Relaxed structures: In0.25Al0.75As0.375P0.625/ZnS0.4375Te0.5625 on In0.125Ga0.875As(110)

Each layer is strained to the substrate's lattice, and an alloy is one quasirandom cell.

Bulk In0.25Al0.75As0.375P0.625, strained in its (110) plane (12 Al, 6 As, 4 In and 10 P atoms), relaxed in r2SCAN+rVV10:
32
Lattice="8.0681 0 0 0 11.41 0 0 0 7.9266" pbc="T T T"
As 2.028 4.22 0.9
P 2.035 10.051 0.891
Al 0.023 11.351 0.949
Al 4.019 0.01 0.955
As 6.034 4.1 0.993
In 4.071 5.792 0.962
In 8.027 5.769 0.961
As 6.039 9.943 0.98
P 4.113 1.292 2.993
As 7.986 1.295 2.991
Al 6.003 2.748 3.02
In 2.023 8.607 2.999
In 2.055 2.802 3.061
P 4.123 7.166 3.087
P 7.981 7.162 3.085
Al 6.047 8.563 3.056
As 6.036 4.29 4.969
Al 0.017 5.738 4.989
Al 4.014 5.752 4.988
P 6.038 9.995 4.969
P 2.033 10.097 5.049
Al 8.046 11.313 4.986
Al 4.061 11.381 4.98
P 2.028 4.399 5.052
Al 2.064 2.822 6.849
P 0.007 7.271 6.825
P 4.029 7.272 6.822
As 0.007 1.417 6.904
P 4.028 1.405 6.902
Al 6.004 2.762 6.899
Al 2.026 8.62 6.9
Al 6.046 8.565 6.859

Bulk ZnS0.4375Te0.5625, strained in its (110) plane (7 S, 9 Te and 16 Zn atoms), relaxed in r2SCAN+rVV10:
32
Lattice="8.0681 0 0 0 11.41 0 0 0 8.2454" pbc="T T T"
S 1.988 4.322 1.143
Te 6.068 4.31 1.1
S 1.996 9.921 1.096
S 6.088 9.932 1.143
Zn 4.036 11.11 1.064
Zn 3.866 5.732 1.214
Zn 0.156 5.767 1.193
Zn 0.024 11.242 1.179
Zn 1.878 2.821 2.946
S 0.08 1.304 3.029
Te 4.001 1.339 3.043
S 0.044 7.235 3.022
S 3.974 7.229 3.027
Zn 6.039 8.422 2.952
Zn 6.243 2.636 3.075
Zn 2.007 8.577 3.063
Zn 0.013 5.948 4.965
Zn 4.016 5.907 4.955
Zn 0.158 11.402 4.978
Te 1.994 4.299 5.107
Te 6.074 4.321 5.053
S 1.967 9.91 5.064
Te 6.066 9.925 5.105
Zn 3.837 11.272 5.129
Zn 6.056 2.87 7.194
Zn 1.998 8.855 7.202
Te 0.052 1.321 7.252
Te 3.976 1.33 7.267
Te 0.054 7.186 7.257
Te 3.991 7.193 7.26
Zn 2.001 3.037 7.426
Zn 6.076 8.705 7.421

A superlattice of the two layers (24 Al, 12 As, 8 In, 20 P, 14 S, 18 Te and 32 Zn atoms), relaxed in r2SCAN:
128
Lattice="8.0681 0 0 0 11.41 0 0 0 32.3439" pbc="T T T"
As 2.026 4.216 0.983
P 2.034 10.098 0.988
As 6.033 4.069 1.075
Al 0.021 11.319 1.143
In 4.074 5.727 1.157
In 8.022 5.683 1.222
As 6.042 9.972 1.159
Al 4.021 11.362 1.247
As 7.992 1.342 3.113
Al 6.006 2.777 3.131
In 2.022 8.625 3.072
P 4.116 1.337 3.173
In 2.06 2.839 3.165
P 4.125 7.195 3.207
P 7.984 7.195 3.237
Al 6.052 8.584 3.196
As 6.043 4.324 5.075
Al 0.028 5.765 5.132
Al 4.018 5.783 5.115
P 6.045 10.021 5.105
P 2.038 10.11 5.147
Al 8.056 11.335 5.1
Al 4.062 11.4 5.126
P 2.036 4.428 5.174
P 4.037 7.303 6.948
As 0.015 1.444 7.015
P 4.033 1.436 7.024
Al 6.011 2.788 6.996
Al 2.071 2.853 6.975
P 0.015 7.301 6.956
Al 2.032 8.648 7.013
Al 6.055 8.593 6.992
P 2.042 10.079 8.932
Al 4.025 0.035 8.984
As 6.042 4.133 9.008
As 2.036 4.247 8.962
In 4.078 5.825 9.02
In 8.036 5.799 9.016
As 6.047 9.975 9.035
Al 0.032 11.38 8.989
P 4.122 1.319 10.998
As 7.992 1.316 11.034
Al 6.011 2.775 11.024
In 2.062 2.825 11.128
P 4.131 7.208 11.144
P 7.986 7.202 11.132
In 2.027 8.645 11.053
Al 6.055 8.606 11.118
As 6.042 4.33 12.949
Al 4.058 0.019 12.983
Al 0.024 5.779 13.032
Al 8.059 11.354 13.046
P 2.036 4.447 13.112
Al 4.023 5.801 13.051
P 6.041 10.022 13.052
P 2.041 10.128 13.119
Al 6.011 2.751 14.817
P 4.008 1.464 14.86
Al 2.058 2.908 14.928
P 4.016 7.245 14.947
P 0.028 7.253 14.901
Al 6.058 8.535 14.912
Al 2.022 8.583 14.918
As 0.029 1.464 14.958
Zn 4.036 11.256 16.592
S 1.997 4.296 16.825
Zn 3.867 5.844 16.826
Zn 0.145 5.86 16.773
S 6.066 9.89 16.797
Zn 0.025 11.319 16.823
Te 6.06 4.33 16.909
S 2.013 9.892 16.852
Te 3.998 1.292 18.743
Zn 1.88 2.8 18.662
S 0.043 7.205 18.742
Zn 6.032 8.407 18.675
S 0.082 1.272 18.779
S 3.969 7.203 18.77
Zn 6.241 2.6 18.86
Zn 2.007 8.553 18.851
Zn 0.008 5.914 20.681
Zn 4.016 5.874 20.682
Zn 0.155 11.379 20.718
Te 1.992 4.269 20.818
Te 6.068 4.284 20.83
S 1.964 9.89 20.827
Te 6.064 9.905 20.82
Zn 3.836 11.252 20.853
Te 0.037 1.289 22.993
Te 3.965 1.289 23.01
Zn 6.037 2.833 22.975
Te 0.041 7.152 22.982
Te 3.988 7.162 22.983
Zn 1.991 8.815 22.964
Zn 1.991 2.993 23.133
Zn 6.069 8.681 23.137
S 1.978 4.283 25.084
Te 6.055 4.266 25.129
S 1.989 9.888 25.094
S 6.079 9.899 25.107
Zn 4.028 11.087 25.074
Zn 0.143 5.728 25.162
Zn 3.853 5.693 25.167
Zn 0.016 11.208 25.159
Zn 1.871 2.786 26.884
Zn 6.032 8.372 26.901
S 0.072 1.274 27.006
S 0.036 7.184 27.002
S 3.966 7.18 26.984
Te 3.989 1.302 27.074
Zn 6.233 2.602 27.123
Zn 1.998 8.531 27.055
Zn 4.017 5.838 28.896
Zn 0.152 11.329 28.919
Te 1.983 4.254 29.038
Zn 0.007 5.908 28.959
Te 6.068 9.876 29.044
Te 6.075 4.273 29.122
S 1.961 9.858 29.055
Zn 3.841 11.197 29.15
Te 3.996 7.237 31.128
Te 0.016 1.274 31.196
Te 0.031 7.229 31.216
Te 4.016 1.29 31.302
Zn 2.002 2.941 31.318
Zn 6.063 2.905 31.339
Zn 2.005 8.923 31.29
Zn 6.052 8.765 31.426
